Relaxed structures from a DFT study of these cases:
- bis(tert-butylimido)bis(dimethylamido)molybdenum adsorbed on a full inhibitor layer of ethanol (bound by EtOH → C2H5O* + ½ H2; 6.7 per nm²) on bare W(110)
- the reaction [C2H5O]* + Mo(NtBu)2(NMe2)2 → NMe2* + [C2H5O]Mo(NtBu)2(NMe2) (Mo(NtBu)2(NMe2)2 = bis(tert-butylimido)bis(dimethylamido)molybdenum) at a full inhibitor layer of ethanol (bound by EtOH → C2H5O* + ½ H2; 6.7 per nm²) on bare W(110)
- the reaction Mo(NtBu)2(NMe2)2 → Mo(NtBu)2(NMe2)* + NMe2* (Mo(NtBu)2(NMe2)2 = bis(tert-butylimido)bis(dimethylamido)molybdenum) at a full inhibitor layer of ethanol (bound by EtOH → C2H5O* + ½ H2; 6.7 per nm²) on bare W(110)
- the reaction Mo(NtBu)2(NMe2)2 → Mo(NtBu)(NMe2)2* + NtBu* (Mo(NtBu)2(NMe2)2 = bis(tert-butylimido)bis(dimethylamido)molybdenum) at a full inhibitor layer of ethanol (bound by EtOH → C2H5O* + ½ H2; 6.7 per nm²) on bare W(110)
- bis(tert-butylimido)bis(dimethylamido)molybdenum adsorbed on a full inhibitor layer of ethanol (bound by EtOH → C2H5O* + ½ H2; 6.7 per nm²), less one molecule per cell, on bare W(110)
- the reaction Mo(NtBu)2(NMe2)2 → Mo(NtBu)2(NMe2)* + NMe2* (Mo(NtBu)2(NMe2)2 = bis(tert-butylimido)bis(dimethylamido)molybdenum) at a full inhibitor layer of ethanol (bound by EtOH → C2H5O* + ½ H2; 6.7 per nm²), less one molecule per cell, on bare W(110)
- the reaction [C2H5O]* + Mo(NtBu)2(NMe2)2 → NMe2* + [C2H5O]Mo(NtBu)2(NMe2) (Mo(NtBu)2(NMe2)2 = bis(tert-butylimido)bis(dimethylamido)molybdenum) at a full inhibitor layer of ethanol (bound by EtOH → C2H5O* + ½ H2; 6.7 per nm²), less one molecule per cell, on bare W(110)
- the reaction Mo(NtBu)2(NMe2)2 → Mo(NtBu)(NMe2)2* + NtBu* (Mo(NtBu)2(NMe2)2 = bis(tert-butylimido)bis(dimethylamido)molybdenum) at a full inhibitor layer of ethanol (bound by EtOH → C2H5O* + ½ H2; 6.7 per nm²), less one molecule per cell, on bare W(110)

They can include metastable forms and reference structures, such as a clean host or a free molecule. Learned potentials proposed many of the starting structures, and made any amorphous part.

A slab (C30H75MoN4O9W84, net moment 0.9 μB), relaxed in r2SCAN+rVV10 with the first 42 atoms held:
203
Lattice="12.9382 0 0 -5.9863 11.47 0 0 0 32.5" pbc="T T F"
W 3.862 0.273 6
W 11.586 0.819 6
W 6.373 1.365 6
W 1.159 1.912 6
W 8.883 2.458 6
W 3.669 3.004 6
W -1.545 3.55 6
W 6.179 4.096 6
W 0.965 4.643 6
W 8.69 5.189 6
W 3.476 5.735 6
W -1.738 6.281 6
W 5.986 6.827 6
W 0.772 7.374 6
W 8.497 7.92 6
W 3.283 8.466 6
W -1.931 9.012 6
W 5.793 9.558 6
W 0.579 10.104 6
W -4.635 10.651 6
W 3.09 11.197 6
W 0 0 8.235
W 7.724 0.546 8.235
W 2.51 1.092 8.235
W 10.235 1.639 8.235
W 5.021 2.185 8.235
W -0.193 2.731 8.235
W 7.531 3.277 8.235
W 2.317 3.823 8.235
W 10.042 4.37 8.235
W 4.828 4.916 8.235
W -0.386 5.462 8.235
W 7.338 6.008 8.235
W 2.124 6.554 8.235
W -3.09 7.101 8.235
W 4.635 7.647 8.235
W -0.579 8.193 8.235
W 7.145 8.739 8.235
W 1.931 9.285 8.235
W -3.283 9.832 8.235
W 4.441 10.378 8.235
W -0.772 10.924 8.235
W 3.291 8.46 10.447
W 3.856 0.265 10.461
W 11.586 0.811 10.48
W 6.387 1.397 10.461
W 1.164 1.916 10.488
W 8.889 2.464 10.46
W 3.661 3.016 10.497
W -1.541 3.541 10.475
W 6.197 4.12 10.458
W 0.965 4.636 10.495
W 8.695 5.196 10.476
W 3.488 5.739 10.486
W -1.729 6.292 10.467
W 5.988 6.833 10.479
W 0.771 7.377 10.468
W 8.503 7.911 10.489
W -1.931 8.991 10.473
W 5.778 9.534 10.511
W 0.583 10.109 10.456
W -4.638 10.643 10.48
W 3.092 11.208 10.47
W 10.061 4.38 12.547
W 2.164 6.556 12.543
W 7.666 0.665 12.605
W 5.111 2.232 12.561
W -0.242 2.67 12.621
W 7.097 8.701 12.635
W 1.91 9.369 12.634
W 4.287 10.398 12.636
W -0.825 10.907 12.57
W 0.073 0.038 12.657
W 2.457 0.985 12.673
W 10.213 1.669 12.702
W 7.522 3.373 12.709
W 4.756 4.972 12.664
W -0.33 5.461 12.658
W 7.34 6.067 12.682
W -3.066 7.096 12.697
W -0.496 8.151 12.659
W -3.162 9.829 12.668
W 2.449 3.687 12.904
W 4.625 7.721 12.862
O 5.931 0.746 14.031
O 6.869 10.074 14.232
O 10.405 0.235 14.292
O 0.047 4.054 14.255
O -3.2 8.47 14.342
O 0.688 9.073 14.327
O 2.655 2.154 14.397
O 7.424 4.621 14.399
N 3.571 4.698 14.497
H 1.844 6.004 14.466
O 4.595 7.971 14.794
H -1.804 3.687 15.063
H 9.274 5.219 15.1
C 2.722 5.705 15.113
H 4.712 3.085 15.198
H -1.345 8.264 15.22
H -4.38 10.672 15.23
H 2.622 11.342 15.224
H 0.891 1.649 15.307
C 5.586 0.587 15.423
C -0.794 3.942 15.42
C 8.406 4.62 15.435
H 3.252 6.589 15.442
H 2.292 8.316 15.368
C 7.638 10.11 15.437
H 4.534 0.853 15.491
C 1.213 8.426 15.5
C -2.341 8.647 15.47
C 3.69 11.429 15.481
C 1.858 2.095 15.58
H 8.751 3.59 15.562
C 4.297 4.016 15.572
H -1.089 6.054 15.569
H 5.676 6.436 15.623
H 0.769 7.429 15.575
H 7.931 9.088 15.667
H -2.231 9.722 15.656
H -0.291 10.999 15.658
C 5.439 7.486 15.819
H 6.39 8.023 15.775
H 4.007 10.444 15.841
H 1.668 3.123 15.908
H 5.122 4.637 15.929
H 6.486 2.473 15.967
H -0.446 3.101 16.027
H 2.177 5.268 15.966
H 9.499 1.987 16.173
C -0.814 5.217 16.219
C 6.442 1.442 16.322
H 2.734 0.3 16.437
H 12.64 0.298 16.375
H 7.458 1.064 16.381
H 3.642 3.808 16.427
C 9.903 1.035 16.521
H -3.1 6.897 16.451
C 6.872 10.72 16.578
H 10.965 1.174 16.716
C 2.506 1.331 16.712
C 7.869 5.152 16.746
H 0.153 5.431 16.685
H 7.593 6.203 16.669
C -2.868 7.932 16.697
H 5.931 10.196 16.745
C 0.953 9.189 16.78
H 1.431 10.17 16.773
H -1.56 5.138 17.013
H -0.111 9.317 16.985
H 3.419 1.818 17.055
H 6.998 4.582 17.075
H -3.768 8.4 17.099
C 4.811 7.653 17.194
H 6.021 1.439 17.332
H 3.96 6.986 17.347
H 4.464 8.679 17.341
H 9.412 0.77 17.461
H 8.641 5.059 17.516
H -2.106 7.931 17.481
H -5.471 10.662 17.493
H 1.814 1.315 17.555
H 1.384 8.611 17.602
H 5.551 7.433 17.969
H 5.141 3.464 18.279
H 10.654 3.184 18.639
H 12.096 1.13 18.826
Mo 1.287 4.314 19.18
H 5.041 4.975 19.188
H 4.211 1.312 19.276
N -0.274 3.112 19.264
C 5.187 3.897 19.279
H -1.642 4.709 19.288
C -1.627 3.625 19.402
H 2.551 8.103 19.38
H -0.016 8.343 19.361
H 0.795 1.319 19.49
C -0.227 1.688 19.544
N 2.816 3.552 19.57
H 6.179 3.706 19.697
N 1.026 5.929 19.823
C 4.099 3.287 20.17
C 4.286 1.767 20.265
H 10.894 3.374 20.387
C 2.486 7.781 20.419
C -0.02 8.029 20.404
H -0.619 1.476 20.549
H 3.315 7.097 20.612
H -0.968 7.527 20.609
H 5.265 1.526 20.687
C 1.151 7.077 20.683
H 3.515 1.33 20.902
H 0.047 8.918 21.036
H 2.595 8.657 21.063
H 4.036 4.991 21.5
C 4.153 3.909 21.567
H 5.11 3.689 22.047
C 1.09 6.6 22.139
H 3.349 3.513 22.19
H 1.907 5.908 22.343
H 0.147 6.083 22.326
H 1.165 7.45 22.821

A slab (C18H45O9W84), relaxed in r2SCAN+rVV10 with the first 42 atoms held:
156
Lattice="12.9382 0 0 -5.9863 11.47 0 0 0 25" pbc="T T F"
W 3.862 0.273 6
W 11.586 0.819 6
W 6.373 1.365 6
W 1.159 1.912 6
W 8.883 2.458 6
W 3.669 3.004 6
W -1.545 3.55 6
W 6.179 4.096 6
W 0.965 4.643 6
W 8.69 5.189 6
W 3.476 5.735 6
W -1.738 6.281 6
W 5.986 6.827 6
W 0.772 7.374 6
W 8.497 7.92 6
W 3.283 8.466 6
W -1.931 9.012 6
W 5.793 9.558 6
W 0.579 10.104 6
W -4.635 10.651 6
W 3.09 11.197 6
W 0 0 8.235
W 7.724 0.546 8.235
W 2.51 1.092 8.235
W 10.235 1.639 8.235
W 5.021 2.185 8.235
W -0.193 2.731 8.235
W 7.531 3.277 8.235
W 2.317 3.823 8.235
W 10.042 4.37 8.235
W 4.828 4.916 8.235
W -0.386 5.462 8.235
W 7.338 6.008 8.235
W 2.124 6.554 8.235
W -3.09 7.101 8.235
W 4.635 7.647 8.235
W -0.579 8.193 8.235
W 7.145 8.739 8.235
W 1.931 9.285 8.235
W -3.283 9.832 8.235
W 4.441 10.378 8.235
W -0.772 10.924 8.235
W 8.886 2.445 10.448
W 3.857 0.276 10.474
W 11.581 0.818 10.501
W 6.362 1.358 10.467
W 1.155 1.911 10.486
W 3.667 3.011 10.474
W -1.545 3.538 10.49
W 6.17 4.083 10.471
W 0.956 4.633 10.491
W 8.69 5.18 10.469
W 3.487 5.763 10.477
W -1.735 6.282 10.46
W 5.988 6.826 10.489
W 0.758 7.361 10.477
W 8.499 7.905 10.454
W 3.291 8.465 10.494
W -1.94 9.011 10.464
W 5.771 9.519 10.532
W 0.57 10.076 10.457
W -4.647 10.643 10.468
W 3.091 11.186 10.467
W 7.682 0.526 12.532
W 0.022 0.012 12.594
W 2.405 1.04 12.645
W 7.496 3.202 12.641
W 2.391 3.9 12.611
W 9.981 4.345 12.566
W 4.824 4.812 12.633
W 7.361 6.013 12.615
W 2.063 6.507 12.63
W -3.112 7.08 12.638
W -0.593 8.16 12.637
W 1.949 9.322 12.623
W -3.257 9.893 12.606
W 10.25 1.639 12.701
W 5.048 2.128 12.683
W -0.413 5.442 12.685
W 7.177 8.595 12.67
W 4.311 10.369 12.741
W -0.846 10.906 12.685
W -0.291 2.707 12.771
W 4.614 7.613 12.91
O 6.251 10.087 14
O 1.626 2.607 14.055
O 6.567 4.732 14.066
O 1.103 8.047 14.075
O -3.915 8.609 14.13
O 4.834 0.811 14.344
O 10.213 0.311 14.376
O -0.574 4.237 14.38
O 4.744 7.479 14.805
H 8.273 0.607 14.971
H 10.435 3.788 14.968
C -1.625 4.36 15.338
C 9.217 0.212 15.38
H 6.604 0.642 15.366
H -1.903 5.415 15.386
C 6.29 10.091 15.446
C 1.634 2.926 15.468
C 6.503 4.728 15.498
C 1.041 8.338 15.48
C -3.534 8.742 15.508
H -2.447 8.853 15.52
C 5.548 0.827 15.574
H 3.751 3.113 15.605
H 1.419 3.991 15.551
H 0.686 9.367 15.572
H 3.057 10.623 15.611
H -4.977 11.446 15.578
H 12.356 0.739 15.664
H 7.865 3.094 15.738
H 5.619 4.141 15.765
H 8.624 4.688 15.829
H 6.352 5.76 15.823
H 2.706 6.185 15.783
H -0.884 7.44 15.797
H 6.815 9.184 15.753
H 5.261 10.018 15.797
H 0.815 2.369 15.918
H 9.46 6.642 15.915
H 2.057 8.294 15.868
H -3.966 9.667 15.897
H 3.131 1.503 15.982
H 5.475 1.825 16.02
H 0.474 6.339 16.033
H -1.002 10.278 16.012
C 6.948 11.338 15.977
C 2.943 2.568 16.097
C 7.738 4.117 16.104
C 4.387 7.479 16.15
C 0.133 7.365 16.189
H 7.894 7.383 16.244
C 8.974 7.537 16.306
H 9.781 2.033 16.362
H 3.873 8.422 16.388
H 4.078 5.365 16.503
C 3.511 6.294 16.513
C -0.966 11.24 16.523
C 9.587 0.993 16.62
H -1.04 2.795 16.727
C -1.244 3.865 16.718
H 5.306 7.473 16.758
H -1.972 11.464 16.88
H 10.475 0.582 17.104
H -0.369 4.395 17.098
H 6.995 11.304 17.07
H 2.925 2.821 17.16
H 7.648 4.097 17.194
H 8.76 0.964 17.335
H 0.12 7.576 17.262
H -2.078 4.053 17.399
H -3.684 7.662 17.355
H -0.305 11.152 17.391
H 3.081 6.431 17.509

A slab (C30H75MoN4O9W84), relaxed in r2SCAN+rVV10 with the first 42 atoms held:
203
Lattice="12.9382 0 0 -5.9863 11.47 0 0 0 32.5" pbc="T T F"
W 3.862 0.273 6
W 11.586 0.819 6
W 6.373 1.365 6
W 1.159 1.912 6
W 8.883 2.458 6
W 3.669 3.004 6
W -1.545 3.55 6
W 6.179 4.096 6
W 0.965 4.643 6
W 8.69 5.189 6
W 3.476 5.735 6
W -1.738 6.281 6
W 5.986 6.827 6
W 0.772 7.374 6
W 8.497 7.92 6
W 3.283 8.466 6
W -1.931 9.012 6
W 5.793 9.558 6
W 0.579 10.104 6
W -4.635 10.651 6
W 3.09 11.197 6
W 0 0 8.235
W 7.724 0.546 8.235
W 2.51 1.092 8.235
W 10.235 1.639 8.235
W 5.021 2.185 8.235
W -0.193 2.731 8.235
W 7.531 3.277 8.235
W 2.317 3.823 8.235
W 10.042 4.37 8.235
W 4.828 4.916 8.235
W -0.386 5.462 8.235
W 7.338 6.008 8.235
W 2.124 6.554 8.235
W -3.09 7.101 8.235
W 4.635 7.647 8.235
W -0.579 8.193 8.235
W 7.145 8.739 8.235
W 1.931 9.285 8.235
W -3.283 9.832 8.235
W 4.441 10.378 8.235
W -0.772 10.924 8.235
W 8.885 2.465 10.449
W 3.862 0.261 10.491
W 11.577 0.813 10.491
W 6.369 1.368 10.461
W 1.169 1.927 10.501
W 3.673 3.015 10.544
W -1.547 3.548 10.478
W 6.177 4.097 10.47
W 0.961 4.629 10.49
W 8.694 5.197 10.466
W 3.463 5.705 10.474
W -1.73 6.285 10.467
W 5.981 6.814 10.458
W 0.762 7.367 10.476
W 8.502 7.922 10.452
W 3.291 8.476 10.455
W -1.927 9.001 10.483
W 5.785 9.553 10.495
W 0.579 10.083 10.467
W -4.638 10.652 10.468
W 3.1 11.191 10.475
W 7.73 0.575 12.513
W 0.04 0.069 12.625
W 5.126 2.104 12.649
W 7.493 3.266 12.647
W 9.991 4.389 12.556
W 7.303 6.074 12.595
W 2.138 6.501 12.555
W 4.565 7.639 12.567
W 7.066 8.695 12.61
W -3.26 9.844 12.646
W 2.404 0.991 12.683
W 10.249 1.679 12.71
W -0.298 2.724 12.654
W -0.33 5.465 12.683
W -3.129 7.1 12.661
W -0.545 8.114 12.665
W 1.935 9.347 12.67
W -0.833 10.911 12.677
W 4.779 4.916 12.795
W 4.316 10.407 12.786
W 2.452 3.766 12.89
O 6.212 10.089 13.998
O 6.678 4.791 14.143
O 2.442 2.236 14.341
O -3.593 8.513 14.286
O 0.574 9.042 14.292
O 10.264 0.439 14.417
O 5.036 0.769 14.352
O -0.253 4.136 14.354
N 3.609 4.644 14.605
H 2.237 6.293 14.696
H 6.936 0.243 14.926
H 7.802 6.231 15.116
H 10.971 3.343 15.195
H -1.837 5.104 15.241
H 8.661 1.33 15.34
H 0.672 1.813 15.281
H 4.638 2.912 15.258
C 2.997 5.768 15.304
H 2.162 8.189 15.268
H -1.796 8.559 15.276
C 6.033 0.698 15.365
C -1.269 4.172 15.373
C 7.128 5.403 15.382
H 6.209 8.637 15.448
C 6.069 9.723 15.392
C 9.399 0.548 15.548
C 1.68 2.172 15.539
C 1.189 8.619 15.52
C -2.859 8.685 15.499
H 3.735 6.503 15.645
H 6.306 1.711 15.685
C 4.241 3.841 15.659
H 8.708 3.991 15.681
H -0.025 6.853 15.659
H 5.037 9.94 15.671
H 2.879 11.067 15.673
H -2.994 9.716 15.845
H 1.577 3.192 15.915
H 6.259 5.839 15.883
H -4.875 10.288 15.857
H 2.591 0.319 16.081
H 5.043 4.407 16.138
H 1.389 9.521 16.108
H 12.847 0.066 16.191
C 7.857 4.4 16.235
H 2.431 5.406 16.178
H -3.122 6.676 16.224
H -0.732 10.346 16.177
C 7.06 10.466 16.234
C 0.368 7.634 16.319
H 3.524 3.607 16.45
H 7.201 3.574 16.516
C -0.417 11.326 16.534
C 2.337 1.268 16.552
C -3.318 7.701 16.551
H 10.76 1.794 16.669
H 8.549 7.804 16.742
C 10.149 0.903 16.817
C -0.705 4.117 16.777
H -0.464 8.108 16.84
H 3.823 8.236 16.831
H 3.254 1.708 16.938
H 0.09 4.853 16.903
H -0.31 3.132 17.031
H 4.738 0.319 17.06
H 8.214 4.885 17.147
H 1.011 7.164 17.067
H 10.796 0.095 17.16
H 0.404 11.195 17.245
H 7.009 10.135 17.275
H 1.663 1.081 17.392
H -1.501 4.354 17.49
H -2.785 7.872 17.49
H 9.425 1.118 17.61
H 5.024 9.036 17.846
H 5.906 2.563 17.929
C 4.217 8.293 17.853
O 4.799 7.041 18.17
H 1.848 3.793 18.492
H 2.733 9.715 18.466
H 2.301 8.035 18.83
C 3.124 8.75 18.8
C 5.549 2.317 18.929
H 4.459 2.379 18.925
H 8.047 3.451 18.957
H 0.63 6.009 18.95
H 5.839 1.289 19.158
C 1.697 3.557 19.547
H 0.727 3.066 19.656
N 5.738 4.631 19.65
Mo 4.632 5.993 19.772
H 3.512 8.876 19.815
H 2.477 2.862 19.86
C 7.664 3.199 19.946
C 6.132 3.278 19.965
C 0.588 5.761 20.011
N 2.992 5.515 20.147
H 7.994 2.188 20.199
H -0.37 5.274 20.211
C 1.748 4.834 20.392
H 0.636 6.688 20.586
H 8.09 3.895 20.671
H 7.253 6.633 20.948
N 5.224 7.009 21.336
C 5.612 2.914 21.36
H 4.522 2.967 21.375
H 5.92 1.903 21.636
C 6.622 7.07 21.72
C 1.664 4.486 21.883
H 6.934 8.111 21.871
H 3.319 7.517 22.045
H 5.999 3.614 22.103
H 0.725 3.97 22.099
H 2.493 3.839 22.171
C 4.36 7.573 22.353
H 1.709 5.392 22.488
H 4.615 8.625 22.536
H 6.796 6.53 22.662
H 4.474 7.036 23.307

A slab (C18H46NO8W84), relaxed in r2SCAN+rVV10 with the first 42 atoms held:
157
Lattice="12.9382 0 0 -5.9863 11.47 0 0 0 32.5" pbc="T T F"
W 3.862 0.273 6
W 11.586 0.819 6
W 6.373 1.365 6
W 1.159 1.912 6
W 8.883 2.458 6
W 3.669 3.004 6
W -1.545 3.55 6
W 6.179 4.096 6
W 0.965 4.643 6
W 8.69 5.189 6
W 3.476 5.735 6
W -1.738 6.281 6
W 5.986 6.827 6
W 0.772 7.374 6
W 8.497 7.92 6
W 3.283 8.466 6
W -1.931 9.012 6
W 5.793 9.558 6
W 0.579 10.104 6
W -4.635 10.651 6
W 3.09 11.197 6
W 0 0 8.235
W 7.724 0.546 8.235
W 2.51 1.092 8.235
W 10.235 1.639 8.235
W 5.021 2.185 8.235
W -0.193 2.731 8.235
W 7.531 3.277 8.235
W 2.317 3.823 8.235
W 10.042 4.37 8.235
W 4.828 4.916 8.235
W -0.386 5.462 8.235
W 7.338 6.008 8.235
W 2.124 6.554 8.235
W -3.09 7.101 8.235
W 4.635 7.647 8.235
W -0.579 8.193 8.235
W 7.145 8.739 8.235
W 1.931 9.285 8.235
W -3.283 9.832 8.235
W 4.441 10.378 8.235
W -0.772 10.924 8.235
W 8.886 2.461 10.449
W 3.294 8.465 10.444
W 3.868 0.27 10.473
W 11.581 0.812 10.497
W 6.368 1.371 10.455
W 1.157 1.921 10.501
W 3.669 3.019 10.53
W -1.547 3.54 10.487
W 6.178 4.102 10.467
W 0.96 4.629 10.49
W 8.694 5.194 10.468
W 3.464 5.71 10.474
W -1.729 6.278 10.464
W 5.989 6.826 10.473
W 0.763 7.368 10.475
W 8.5 7.918 10.468
W -1.921 9.003 10.479
W 5.792 9.557 10.503
W 0.576 10.084 10.465
W -4.645 10.641 10.481
W 3.094 11.192 10.468
W 7.708 0.586 12.516
W 2.146 6.509 12.545
W 5.108 2.122 12.636
W 7.494 3.258 12.647
W 9.981 4.372 12.56
W 7.298 6.043 12.604
W -3.099 7.072 12.644
W 4.63 7.697 12.583
W -3.231 9.86 12.589
W 0.048 0.048 12.677
W 2.412 1.004 12.658
W 10.225 1.645 12.721
W -0.313 2.715 12.667
W -0.334 5.466 12.683
W -0.56 8.114 12.672
W 7.091 8.7 12.735
W 1.916 9.35 12.653
W 4.296 10.363 12.69
W -0.828 10.934 12.688
W 4.767 4.917 12.786
W 2.433 3.775 12.856
O -3.833 8.524 14.132
O 6.624 4.776 14.157
O 2.401 2.244 14.317
O 0.562 9.043 14.28
O 6.844 10.11 14.269
O 10.327 0.229 14.362
O 5.016 0.823 14.351
O -0.308 4.169 14.365
N 3.536 4.695 14.576
H 2.169 6.376 14.62
H 6.939 0.53 15.007
H 10.75 3.641 15.045
H 7.703 6.288 15.061
H 2.519 11.136 15.124
H 0.63 1.736 15.22
C 2.906 5.825 15.244
H 4.512 2.959 15.265
H 5.172 9.501 15.312
C 5.969 0.862 15.406
C -1.338 4.271 15.362
H -1.685 5.31 15.375
C 7.022 5.476 15.36
H 2.057 8.191 15.407
H -2.365 9.208 15.379
C 9.467 0.054 15.486
C 1.615 2.144 15.498
C -3.414 8.9 15.455
C 6.232 9.715 15.498
H 8.864 2.096 15.593
H 3.633 6.558 15.623
C 1.068 8.633 15.559
H 6.113 1.898 15.732
C 4.13 3.897 15.654
H -0.031 6.79 15.658
H -4.003 9.775 15.738
H 6.129 5.949 15.779
H 6.687 8.761 15.791
H 1.458 3.156 15.874
H 8.64 4.18 15.857
H 2.504 0.288 16.089
H 4.94 4.448 16.137
H 2.28 5.47 16.08
H -3.076 6.875 16.103
H 3.903 10.744 16.126
H 12.077 0.257 16.227
H 1.221 9.539 16.15
H -0.72 10.468 16.202
C 9.291 1.339 16.253
C 7.725 4.554 16.319
C 0.144 7.677 16.273
H 3.389 3.683 16.429
C 2.286 1.266 16.522
C -3.574 7.782 16.457
H -0.82 8.141 16.484
H 10.246 1.704 16.636
H 7.098 3.702 16.587
H 8.314 7.554 16.644
C 6.426 10.751 16.578
C -0.437 11.455 16.567
C -0.878 3.874 16.748
H -0.617 2.817 16.812
H 3.223 1.703 16.857
H -5.466 10.823 16.87
H 4.706 0.405 17.108
H 8.615 1.188 17.1
H -0.015 4.469 17.06
H 7.989 5.094 17.232
H 0.591 7.368 17.222
H 0.395 11.342 17.268
H 1.635 1.144 17.39
H -3.121 8.076 17.407
H -1.692 4.065 17.452
H 5.847 10.476 17.464

A molecule (C12H29MoN3O), relaxed in r2SCAN+rVV10:
46
C12H29MoN3O
C 2.486 3.025 -0.829
C 1.752 2.331 -1.961
O 0.429 1.975 -1.612
H 2.609 2.347 0.02
H 1.929 3.902 -0.495
H 3.479 3.344 -1.152
H 1.687 2.996 -2.831
H 2.302 1.432 -2.269
Mo -0.087 0.841 -0.155
C -2.579 -1.971 0.124
C -2.71 -0.767 -0.813
C -4.057 -0.07 -0.585
C -2.594 -1.218 -2.273
N -1.664 0.182 -0.539
H -2.627 -1.646 1.165
H -1.623 -2.469 -0.037
H -3.382 -2.689 -0.057
H -4.147 0.801 -1.234
H -4.881 -0.755 -0.799
H -4.141 0.26 0.452
H -3.391 -1.923 -2.521
H -1.631 -1.703 -2.441
H -2.665 -0.358 -2.941
C 3.362 -1.326 0.221
C 1.857 -1.619 0.18
C 1.525 -2.482 -1.041
C 1.425 -2.33 1.467
N 1.158 -0.365 0.087
H 3.67 -0.803 -0.685
H 3.602 -0.698 1.08
H 3.931 -2.255 0.299
H 0.455 -2.687 -1.079
H 1.807 -1.963 -1.959
H 2.062 -3.432 -0.996
H 1.645 -1.707 2.335
H 1.955 -3.279 1.575
H 0.352 -2.526 1.449
C -1.489 2.434 1.967
N -0.254 1.808 1.538
C 0.77 1.871 2.562
H -1.881 1.951 2.874
H -2.245 2.369 1.186
H -1.325 3.494 2.201
H 1.665 1.343 2.241
H 0.413 1.419 3.499
H 1.041 2.912 2.781
